Relaxed surfaces of PtBiTe (Pca21)

Miller indices refer to the conventional cell with roughly a = 6.7 Å, b = 6.7 Å, c = 6.7 Å. A slab's termination, or an adsorbate's site, needn't be the most stable one. Unless it was free, the lattice is the bulk crystal's, which may come from another functional.

A (100) slab (8 Bi, 8 Pt and 8 Te atoms), relaxed in RPBE:
24
Lattice="6.8279 0 0 0 6.8181 0 0 0 26.4272" pbc="T T F"
Bi 1.009 6.265 7.218
Te 2.442 2.799 7.259
Pt 0.091 1.881 8.263
Pt 3.33 5.194 8.349
Bi 4.267 0.958 8.849
Te 5.968 4.4 8.818
Bi 0.956 0.622 10.631
Te 2.518 4.083 10.73
Pt 0.017 4.897 11.512
Pt 3.448 1.605 11.566
Te 6.006 2.378 12.344
Bi 4.304 5.828 12.373
Te 2.592 2.378 14.083
Bi 0.89 5.828 14.055
Pt 0.034 1.605 14.861
Pt 3.431 4.897 14.915
Te 5.932 4.083 15.698
Bi 4.37 0.622 15.797
Bi 0.853 0.958 17.578
Te 2.554 4.4 17.609
Pt 6.744 5.194 18.078
Pt 3.505 1.881 18.164
Te 5.856 2.799 19.168
Bi 4.423 6.265 19.209

A (100) slab with H added as an adsorbate (8 Bi, 1 H, 8 Pt and 8 Te atoms), relaxed in RPBE with the first 12 atoms held:
25
Lattice="0 6.8181 0 -6.8279 0 0 0 0 26.4272" pbc="T T F"
Te -4.386 2.799 6.009
Bi -5.819 6.265 5.968
Pt -6.736 1.881 7.013
Pt -3.497 5.194 7.099
Bi -2.561 0.958 7.599
Te -0.86 4.4 7.568
Bi -5.872 0.622 9.381
Te -4.31 4.083 9.48
Pt -3.38 1.605 10.316
Pt -6.81 4.897 10.262
Te -0.822 2.378 11.094
Bi -2.523 5.828 11.123
Te -4.232 2.427 12.825
Bi -5.894 5.89 12.781
Pt -6.764 1.646 13.646
Pt -3.376 4.947 13.699
Bi -2.457 0.68 14.52
Te -0.835 4.18 14.472
Bi -5.952 0.923 16.301
Te -4.221 4.328 16.314
Pt -3.303 1.802 16.934
Pt -0.049 5.111 16.943
Te -0.951 2.659 17.983
Bi -2.471 6.175 17.983
H -6.405 5.539 18.4

A (100) slab with CO added as an adsorbate (8 Bi, 1 C, 1 O, 8 Pt and 8 Te atoms), relaxed in RPBE with the first 12 atoms held:
26
Lattice="0 6.8181 0 -6.8279 0 0 0 0 26.4272" pbc="T T F"
Te -4.386 2.799 6.009
Bi -5.819 6.265 5.968
Pt -6.736 1.881 7.013
Pt -3.497 5.194 7.099
Bi -2.561 0.958 7.599
Te -0.86 4.4 7.568
Bi -5.872 0.622 9.381
Te -4.31 4.083 9.48
Pt -3.38 1.605 10.316
Pt -6.81 4.897 10.262
Te -0.822 2.378 11.094
Bi -2.523 5.828 11.123
Te -4.231 2.401 12.813
Bi -5.91 5.842 12.803
Pt -6.76 1.615 13.63
Pt -3.368 4.907 13.688
Bi -2.464 0.637 14.48
Te -0.812 4.129 14.591
Bi -5.965 0.876 16.273
Te -4.177 4.196 16.264
Pt -3.344 1.689 16.909
Pt -6.811 4.961 17.083
Bi -2.551 6.109 18.009
Te -1.021 2.403 18.098
C -6.277 5.357 18.852
O -5.945 5.574 19.941
